Relaxed surfaces of Ru2Fe8Mn4Si4Bi5 (Cmmm)

Miller indices refer to the conventional cell with roughly a = 14.6 Å, b = 4.6 Å, c = 11.2 Å. A slab's termination, or an adsorbate's site, needn't be the most stable one. Unless it was free, the lattice is the bulk crystal's, which may come from another functional.

A (001) slab (5 Bi, 8 Fe, 4 Mn, 2 Ru and 4 Si atoms, net moment 36 μB), relaxed in r2SCAN:
23
Lattice="4.6405 0 0 2.3203 7.2325 0 0 0 25.6974" pbc="T T F"
Bi 4.641 2.589 7.273
Mn 2.32 2.875 8.916
Bi 2.32 0.056 9.022
Mn 4.641 4.588 9.097
Fe 4.641 1.701 10.077
Fe 2.32 5.658 10.172
Si 3.473 3.654 10.996
Si 5.808 3.654 10.996
Fe 2.32 1.454 11.52
Fe 4.641 5.797 11.587
Bi 0 0 12.849
Ru 4.641 2.635 12.809
Ru 2.32 4.597 12.888
Fe 2.32 1.436 14.11
Fe 4.641 5.779 14.177
Si 1.153 3.578 14.701
Si 3.487 3.578 14.701
Fe 4.641 1.574 15.525
Fe 2.32 5.532 15.621
Mn 2.32 2.644 16.6
Bi 4.641 7.176 16.676
Mn 4.641 4.357 16.781
Bi 2.32 4.644 18.424

A (100) slab (20 Bi, 32 Fe, 16 Mn, 8 Ru and 16 Si atoms, net moment 145.2 μB), relaxed in r2SCAN:
92
Lattice="9.281 0 0 0 11.2374 0 0 0 28.9249" pbc="T T F"
Bi 2.363 3.029 7.203
Bi 6.918 8.208 7.203
Bi 0 0 7.383
Fe 7.014 1.272 8.89
Bi 0 5.619 8.927
Bi 4.641 5.619 8.939
Fe 2.267 9.965 8.89
Fe 2.314 1.159 9.042
Fe 0.11 2.688 9.015
Fe 4.539 2.716 9.01
Fe 4.742 8.521 9.01
Fe 9.171 8.55 9.015
Fe 6.968 10.078 9.042
Mn 6.963 3.881 9.766
Mn 2.318 7.356 9.766
Ru 4.641 0 9.89
Mn 2.324 3.866 9.964
Mn 6.957 7.372 9.964
Ru 0 0 10.094
Si 5.801 1.909 10.86
Si 8.131 1.952 10.927
Si 1.15 9.286 10.927
Si 3.48 9.328 10.86
Si 1.164 1.921 11.048
Si 3.499 1.88 11.004
Si 8.117 9.316 11.048
Si 5.782 9.357 11.004
Mn 4.653 3.952 11.615
Mn 9.275 3.995 11.619
Mn 0.006 7.242 11.619
Mn 4.628 7.286 11.615
Ru 6.948 0.027 11.833
Ru 2.333 11.21 11.833
Bi 2.328 5.618 12.264
Bi 6.953 5.619 12.264
Fe 6.938 2.777 12.821
Fe 2.343 8.46 12.821
Fe 2.353 2.731 12.959
Fe 6.928 8.507 12.959
Fe 4.66 1.287 13.055
Fe 9.264 1.275 13.084
Fe 0.017 9.963 13.084
Fe 4.621 9.95 13.055
Bi 2.346 0.001 14.462
Bi 6.935 -0.001 14.462
Bi 4.673 3.724 14.462
Bi 9.264 3.7 14.462
Bi 0.017 7.538 14.462
Bi 4.608 7.513 14.462
Fe 9.264 1.275 15.841
Fe 0.017 9.963 15.841
Fe 4.66 1.287 15.87
Fe 4.621 9.95 15.87
Fe 2.353 2.731 15.966
Fe 6.928 8.507 15.966
Fe 6.938 2.777 16.104
Fe 2.343 8.46 16.104
Bi 2.328 5.618 16.661
Bi 6.953 5.619 16.661
Ru 6.948 0.027 17.092
Ru 2.333 11.21 17.092
Mn 4.653 3.952 17.31
Mn 9.275 3.995 17.306
Mn 0.006 7.242 17.306
Mn 4.628 7.286 17.31
Si 1.164 1.921 17.877
Si 3.499 1.88 17.921
Si 8.117 9.316 17.877
Si 5.782 9.357 17.921
Si 8.131 1.952 17.998
Si 1.15 9.286 17.998
Si 5.801 1.909 18.065
Si 3.48 9.328 18.065
Ru 0 0 18.831
Ru 4.641 0 19.035
Mn 2.324 3.866 18.961
Mn 6.957 7.372 18.961
Mn 6.963 3.881 19.159
Mn 2.318 7.356 19.159
Fe 2.314 1.159 19.883
Fe 0.11 2.688 19.91
Fe 4.539 2.716 19.915
Fe 4.742 8.521 19.915
Fe 9.171 8.55 19.91
Fe 6.968 10.078 19.883
Fe 7.014 1.272 20.035
Bi 0 5.619 19.998
Bi 4.641 5.619 19.986
Fe 2.267 9.965 20.035
Bi 0 0 21.542
Bi 2.363 3.029 21.722
Bi 6.918 8.208 21.722

A (111) slab (15 Bi, 24 Fe, 12 Mn, 6 Ru and 12 Si atoms, net moment 110.4 μB), relaxed in r2SCAN with the first 25 atoms held:
69
Lattice="7.5955 0 0 1.4176 12.0749 0 0 0 26.7046" pbc="T T F"
Fe 6.896 2.16 11.342
Fe 3.534 11.532 11.25
Mn 5.652 4.721 11.92
Bi 3.384 6.615 11.883
Fe 7.421 9.71 11.874
Si 4.507 2.542 11.978
Fe 2.117 1.829 12.183
Ru 5.087 0.294 12.603
Bi 0.709 4.2 12.63
Si 5.215 10.342 12.671
Fe 3.01 9.336 12.824
Mn 5.652 7.977 13.201
Bi 0 0 13.352
Mn 3.361 4.098 13.504
Fe 6.003 2.739 13.88
Si 3.798 1.733 14.034
Bi 8.304 7.875 14.075
Ru 3.926 11.78 14.101
Fe 6.896 10.246 14.522
Si 4.507 9.533 14.727
Fe 1.592 2.365 14.831
Bi 5.629 5.46 14.821
Mn 3.361 7.354 14.784
Fe 2.117 9.915 15.362
Fe 5.479 0.543 15.454
Bi 2.551 5.824 7.284
Si 6.273 4.075 7.776
Bi 5.254 8.244 7.796
Mn 7.43 6.273 8.04
Bi 2.001 1.309 8.077
Fe 1.05 3.818 8.14
Fe 3.577 3.549 8.262
Si 5.465 0.043 8.462
Fe 1.61 11.495 8.465
Ru 6.883 1.915 8.823
Fe 4.479 10.895 8.908
Mn 7.21 9.756 9.076
Mn 4.773 5.743 9.248
Si 5.285 3.39 9.869
Bi 2.241 9.285 9.852
Ru 4.027 1.355 9.957
Fe 7.424 4.431 10.036
Fe 2.912 3.937 10.603
Si 6.009 11.214 10.591
Fe 8.383 11.779 10.625
Mn 4.889 8.984 10.654
Bi 7.084 7.091 10.755
Bi 1.929 4.984 15.949
Fe 0.63 0.296 16.079
Si 3.004 0.861 16.114
Mn 4.124 3.091 16.05
Fe 6.101 8.138 16.101
Fe 1.59 7.644 16.669
Ru 4.986 10.72 16.747
Si 3.728 8.685 16.835
Bi 6.772 2.79 16.853
Mn 4.241 6.331 17.457
Mn 1.804 2.319 17.628
Fe 4.534 1.18 17.796
Ru 2.13 10.16 17.881
Fe 7.404 0.579 18.239
Si 3.548 12.032 18.243
Fe 5.436 8.526 18.442
Fe 7.963 8.257 18.564
Bi 7.012 10.766 18.627
Mn 1.583 5.802 18.665
Bi 3.759 3.831 18.908
Si 2.74 8 18.929
Bi 6.462 6.251 19.42

A (221) slab (25 Bi, 40 Fe, 20 Mn, 10 Ru and 20 Si atoms, net moment 186.6 μB), relaxed in r2SCAN with the first 41 atoms held:
115
Lattice="7.5955 0 0 1.4176 22.905 0 0 0 25.1918" pbc="T T F"
Fe 2.117 21.141 10.625
Si 3.089 1.401 10.787
Si 3.798 12.854 10.787
Bi 5.629 16.661 10.893
Mn 4.235 6.968 11.015
Fe 0.699 0.737 11.117
Bi 6.887 3.15 11.131
Ru 2.508 10.871 11.218
Fe 1.592 13.618 11.458
Fe 6.003 19.461 11.566
Ru 5.087 22.208 11.806
Bi 6.887 7.024 11.893
Fe 5.479 9.437 11.907
Mn 1.943 3.206 12.009
Bi 1.966 16.418 12.131
Si 3.089 8.772 12.237
Si 3.798 20.225 12.237
Fe 5.479 11.938 12.399
Mn 4.235 14.561 12.508
Fe 4.586 1.936 12.624
Fe 1.592 19.264 12.568
Bi 7.596 22.053 12.596
Mn 1.943 6.639 12.684
Fe 0.699 9.262 12.793
Si 2.38 0.975 12.955
Si 3.089 12.428 12.955
Bi 4.211 4.782 13.061
Mn 4.235 17.994 13.183
Fe 8.295 11.764 13.285
Bi 6.887 14.176 13.299
Ru 2.508 21.897 13.385
Fe 0.175 1.739 13.626
Fe 4.586 7.582 13.734
Ru 3.67 10.329 13.974
Bi 6.887 18.05 14.061
Fe 5.479 20.463 14.075
Mn 1.943 14.232 14.177
Bi 0.549 4.539 14.299
Si 2.38 8.346 14.404
Si 3.089 19.799 14.404
Fe 4.061 0.059 14.566
Bi 0.3 1.284 7.341
Bi 0.629 7.922 7.556
Si 4.667 9.548 7.737
Bi 3.683 17.257 7.763
Si 5.252 21.274 7.765
Mn 3.29 4.189 7.874
Ru 5.323 0.166 7.963
Fe 6.985 10.226 8.055
Mn 3.318 7.45 8.336
Mn 5.722 15.392 8.328
Fe 3.261 19.962 8.272
Si 3.72 1.845 8.411
Si 4.537 13.276 8.449
Bi 5.545 5.666 8.488
Fe 2.192 10.044 8.547
Fe 6.923 12.697 8.485
Fe 5.907 2.788 8.634
Fe 1.376 21.765 8.555
Bi 8.405 14.929 8.652
Mn 5.653 18.975 8.808
Ru 3.788 22.783 9.044
Fe 1.965 12.508 9.17
Fe 1.602 2.639 9.427
Fe 6.046 8.397 9.519
Ru 4.973 11.19 9.545
Bi 8.355 18.987 9.536
Mn 3.317 15.098 9.82
Fe 6.839 21.318 9.763
Bi 1.854 5.412 9.943
Si 3.833 9.177 10.006
Si 4.517 20.728 10.034
Fe 5.423 0.955 10.321
Mn 4.215 3.549 10.423
Fe 1.609 8.259 10.351
Mn 3.381 18.538 10.498
Bi 7.506 11 10.638
Fe 6.013 13.776 10.551
Fe 7.76 7.424 14.641
Bi 6.268 10.2 14.553
Mn 2.797 2.663 14.694
Fe 4.569 12.941 14.841
Mn 1.963 17.651 14.769
Fe 8.35 20.245 14.871
Si 1.661 0.472 15.158
Si 2.345 12.023 15.186
Bi 4.324 15.788 15.249
Mn 2.861 6.102 15.372
Fe 8.352 22.787 15.429
Ru 1.205 10.01 15.647
Bi 5.419 2.213 15.656
Fe 7.728 12.803 15.673
Fe 4.576 18.561 15.765
Fe 4.213 8.692 16.021
Ru 3.808 21.322 16.148
Mn 0.525 2.225 16.384
Bi 5.368 6.271 16.54
Fe 3.986 11.156 16.645
Fe 7.866 18.413 16.558
Fe 6.219 22.341 16.637
Si 1.641 7.924 16.743
Fe 6.85 8.503 16.707
Bi 8.229 15.534 16.704
Si 2.458 19.355 16.781
Fe 2.917 1.238 16.92
Mn 0.456 5.809 16.864
Mn 2.86 13.751 16.856
Fe 6.789 10.974 17.137
Ru 8.451 21.034 17.229
Mn 2.888 17.011 17.318
Bi 2.495 3.943 17.429
Si 2.344 22.831 17.427
Si 1.511 11.652 17.455
Bi 5.549 13.278 17.636
Bi 5.878 19.916 17.851

A (512) slab (25 Bi, 40 Fe, 20 Mn, 10 Ru and 20 Si atoms, net moment 184.9 μB), relaxed in r2SCAN with the first 39 atoms held:
115
Lattice="13.5636 0 0 5.8411 12.3604 0 0 0 24.95" pbc="T T F"
Mn 9.831 4.366 10.566
Si 5.234 9.319 10.604
Bi 11.923 9.363 10.56
Mn 8.547 1.822 10.734
Fe 5.701 2.403 10.711
Fe 9.171 9.798 10.761
Bi 15.057 11.268 10.869
Si 7.923 5.87 10.971
Si 5.631 11.309 11.729
Bi 12.061 5.911 11.831
Fe 4.383 7.382 11.94
Fe 2.012 2.416 11.99
Mn 12.729 2.996 11.967
Mn 11.446 0.453 12.135
Bi 15.195 7.817 12.141
Si 8.32 7.86 12.096
Fe 7.417 3.883 12.272
Fe 17.231 10.011 12.326
Ru 7.896 11.902 12.274
Bi 4.253 4.4 12.475
Fe 10.681 11.149 12.624
Fe 14.654 4.916 12.678
Ru 6.452 9.258 12.676
Bi 6.876 0.983 12.809
Mn 10.624 8.347 12.815
Si 13.75 0.939 12.854
Fe 4.124 1.418 13.01
Mn 9.341 5.803 12.983
Fe 6.495 6.383 12.96
Bi 10.01 2.888 13.119
Si 8.717 9.851 13.221
Si 14.147 2.929 13.979
Bi 12.855 9.892 14.081
Fe 16.369 6.396 14.239
Mn 13.523 6.977 14.216
Fe 18.74 11.362 14.189
Si 9.114 11.841 14.346
Mn 12.24 4.433 14.384
Bi 15.988 11.797 14.39
Bi 7.621 8.876 7.006
Bi 16.45 10.37 7.205
Si 3.95 3.067 7.274
Mn 17.035 7.524 7.412
Si 12.562 12.02 7.519
Fe 6.121 6.721 7.618
Bi 6.167 12.356 7.636
Mn 15.65 4.723 7.72
Ru 6.186 3.909 7.953
Bi 10.707 5.862 8.144
Fe 8.708 11.292 8.081
Si 4.335 5.311 8.17
Mn 9.178 0.286 8.306
Ru 5.006 1.233 8.279
Fe 9.102 3.427 8.301
Bi 14.405 7.268 8.296
Fe 5.235 9.372 8.26
Si 7.286 1.821 8.414
Fe 2.188 1.946 8.494
Mn 13.748 10.085 8.473
Fe 8.083 5.787 8.621
Fe 9.642 8.712 8.733
Fe 10.894 10.987 8.814
Bi 11.271 1.998 9.464
Si 4.797 7.324 9.488
Mn 17.819 11.452 9.641
Fe 3.626 3.483 9.782
Fe 7.043 10.712 9.769
Si 7.462 3.777 9.902
Bi 14.319 3.911 9.906
Ru 7.18 7.986 9.916
Mn 16.47 8.862 9.852
Fe 6.765 0.047 10.079
Fe 2.868 6.057 10.102
Bi 3.571 0.477 10.369
Fe 13.919 0.939 10.41
Ru 5.672 5.329 10.362
Fe 9.91 7.101 10.543
Fe 12.161 1.698 14.407
Fe 8.151 7.86 14.54
Ru 2.835 3.471 14.588
Bi 4.936 8.323 14.581
Fe 5.638 2.743 14.848
Fe 15.306 8.752 14.871
Ru 1.327 0.813 15.034
Bi 7.752 4.889 15.044
Si 14.609 5.022 15.048
Mn 11.442 12.298 15.098
Fe 4.881 5.316 15.168
Fe 7.305 10.448 15.181
Mn 10.092 9.708 15.309
Si 3.71 1.475 15.462
Bi 10.8 6.801 15.486
Fe 17.018 10.172 16.136
Fe 12.429 0.087 16.217
Fe 13.988 3.012 16.329
Fe 6.319 6.853 16.456
Si 14.784 6.978 16.536
Mn 14.164 11.075 16.477
Fe 12.968 5.372 16.649
Mn 12.892 8.514 16.644
Bi 7.665 1.532 16.654
Ru 17.065 7.566 16.671
Fe 9.113 11.788 16.69
Bi 11.363 2.938 16.806
Si 4.172 3.489 16.78
Fe 5.64 9.868 16.869
Ru 2.321 4.89 16.997
Mn 6.421 4.076 17.23
Fe 2.386 2.079 17.332
Bi 8.181 8.804 17.314
Si 15.35 9.14 17.431
Mn 5.035 1.276 17.538
Si 4.556 5.732 17.676
Bi 11.461 10.79 17.745
Bi 6.727 12.284 17.944

A (311) slab (20 Bi, 32 Fe, 16 Mn, 8 Ru and 16 Si atoms, net moment 145.7 μB), relaxed in r2SCAN with the first 35 atoms held:
92
Lattice="10.038 0 0 3.2179 11.7243 0 0 0 27.7382" pbc="T T F"
Mn 2.82 5.69 11.519
Fe 3.761 2.944 11.647
Si 13.064 11.369 11.736
Mn 10.052 5.542 12.017
Fe 5.231 10.381 11.976
Ru 1.32 1.474 12.118
Ru 8.334 1.386 12.415
Mn 2.82 9.043 12.517
Fe 7.641 4.204 12.558
Si 9.846 3.216 12.798
Fe 9.11 11.64 12.886
Mn 10.052 8.895 13.014
Bi 4.827 4.923 13.306
Si 11.455 10.893 13.338
Fe 2.013 3.912 13.539
Fe 5.892 2.36 13.613
Bi 7.924 6.884 13.639
Bi 3.218 0.954 13.869
Bi 11.768 6.747 14.099
Fe 3.761 11.272 14.125
Fe 7.641 9.719 14.199
Si 8.237 2.739 14.4
Bi 4.827 8.708 14.432
Mn 9.64 4.736 14.724
Fe 10.582 1.991 14.852
Si 9.846 10.416 14.94
Mn 6.834 4.588 15.221
Fe 12.051 9.427 15.18
Ru 8.14 0.521 15.323
Ru 5.116 0.433 15.62
Mn 9.64 8.09 15.722
Fe 4.423 3.251 15.763
Si 6.628 2.262 16.003
Fe 5.892 10.687 16.091
Mn 6.834 7.942 16.219
Bi 4.448 8.765 7.293
Si 4.905 4.614 7.898
Bi 11.221 10.826 7.984
Fe 4.142 11.471 8.021
Si 3.222 0.659 8.357
Fe 7.21 1.654 8.423
Mn 6.018 6.696 8.45
Mn 3.271 6.574 8.819
Ru 4.573 2.476 8.946
Fe 6.864 3.941 9.032
Mn 6.107 10.032 9.21
Ru 1.515 2.268 9.278
Si 3.016 4.186 9.35
Fe 8.705 11.62 9.254
Fe 10.945 5.216 9.55
Fe 9.279 0.907 9.739
Bi 8.315 5.966 9.835
Mn 3.254 9.866 9.78
Si 1.569 0.109 10.171
Bi 11.223 7.901 10.313
Fe 9.112 3.313 10.359
Fe 5.104 4.868 10.467
Bi 6.286 2.044 10.948
Bi 4.992 7.726 10.946
Fe 10.86 10.774 10.92
Fe 3.78 0.48 10.99
Bi 8.096 9.612 11.15
Si 1.479 3.67 11.184
Bi 1.612 4.013 16.551
Si 8.172 9.962 16.56
Fe 2.695 1.413 16.756
Fe 8.844 2.891 16.793
Bi 4.718 5.896 16.819
Bi 3.343 11.595 16.82
Fe 4.496 8.771 17.287
Fe 10.594 10.272 17.302
Bi 8.503 5.775 17.419
Si 4.909 1.785 17.585
Bi 11.516 7.608 17.713
Fe 7.278 1.035 18.034
Mn 6.45 3.76 17.976
Fe 8.85 8.485 18.213
Si 6.625 9.428 18.377
Fe 0.998 2.058 18.45
Mn 3.58 3.582 18.531
Ru 8.061 11.352 18.478
Fe 2.704 9.694 18.815
Ru 5.064 11.153 18.796
Mn 6.403 7.062 18.951
Mn 3.644 6.927 19.322
Fe 9.349 0.346 19.389
Si 3.205 1.253 19.36
Fe 5.575 2.137 19.721
Bi 8.626 2.933 19.702
Si 4.742 9.021 19.84
Bi 10.225 10.677 20.052
Bi 5.226 4.848 20.455

A (112) slab (15 Bi, 24 Fe, 12 Mn, 6 Ru and 12 Si atoms, net moment 112.5 μB), relaxed in r2SCAN with the first 25 atoms held:
69
Lattice="7.5955 0 0 2.8351 14.2961 0 0 0 25.5995" pbc="T T F"
Fe 7.421 9.725 10.703
Fe 1.592 1.839 11.423
Mn 5.652 7.683 11.476
Fe 3.01 9.094 11.506
Fe 8.314 14.211 11.496
Si 5.215 10.101 11.648
Si 3.089 0.098 12.215
Ru 6.505 12.062 12.167
Fe 3.534 13.653 12.206
Bi 5.629 4.807 12.304
Bi 8.304 7.334 12.284
Mn 4.235 2.202 12.786
Mn 3.361 6.632 12.813
Bi 9.013 11.565 12.8
Bi 6.887 1.499 13.316
Bi 1.966 4.027 13.296
Si 4.507 8.735 13.385
Fe 6.896 9.476 13.393
Ru 3.926 11.067 13.432
Si 5.215 13.029 13.951
Mn 1.943 1.15 14.124
Fe 2.117 8.918 14.104
Fe 7.421 14.036 14.093
Fe 6.003 6.994 14.177
Fe 3.01 13.404 14.896
Fe 9.024 12.382 7.859
Si 6.696 12.949 8.044
Mn 7.063 10.469 8.094
Bi 0.319 0.036 8.323
Fe 4.315 11.851 8.301
Fe 6.83 2.452 8.445
Si 4.503 2.798 8.518
Bi 2.15 9.872 8.572
Bi 6.744 7.625 8.721
Ru 5.212 0.408 8.906
Fe 2.187 1.999 8.949
Mn 5.741 4.832 9.329
Mn 4.746 9.442 9.376
Bi 8.403 4.222 9.644
Bi 3.501 6.716 9.755
Si 5.933 11.553 9.916
Ru 5.309 13.845 9.975
Fe 8.306 12.1 10.063
Si 3.861 1.499 10.474
Mn 3.383 3.904 10.63
Fe 3.459 11.626 10.605
Fe 6.031 2.463 10.716
Fe 1.564 6.37 14.884
Mn 4.212 4.929 14.97
Fe 6.971 11.504 14.995
Si 3.734 7.334 15.126
Fe 9.72 11.029 15.537
Ru 5.121 9.284 15.625
Si 4.497 11.576 15.683
Bi 4.094 2.117 15.844
Bi 6.788 4.611 15.956
Mn 5.685 13.687 16.223
Mn 1.855 4.001 16.27
Fe 5.409 6.834 16.65
Ru 2.383 8.425 16.694
Bi 0.852 1.208 16.879
Bi 8.281 13.257 17.028
Si 3.092 6.035 17.082
Fe 8.361 6.381 17.154
Bi 7.277 8.797 17.276
Fe 6.115 11.278 17.298
Mn 3.367 12.66 17.506
Si 3.735 10.181 17.556
Fe 9.002 10.747 17.74
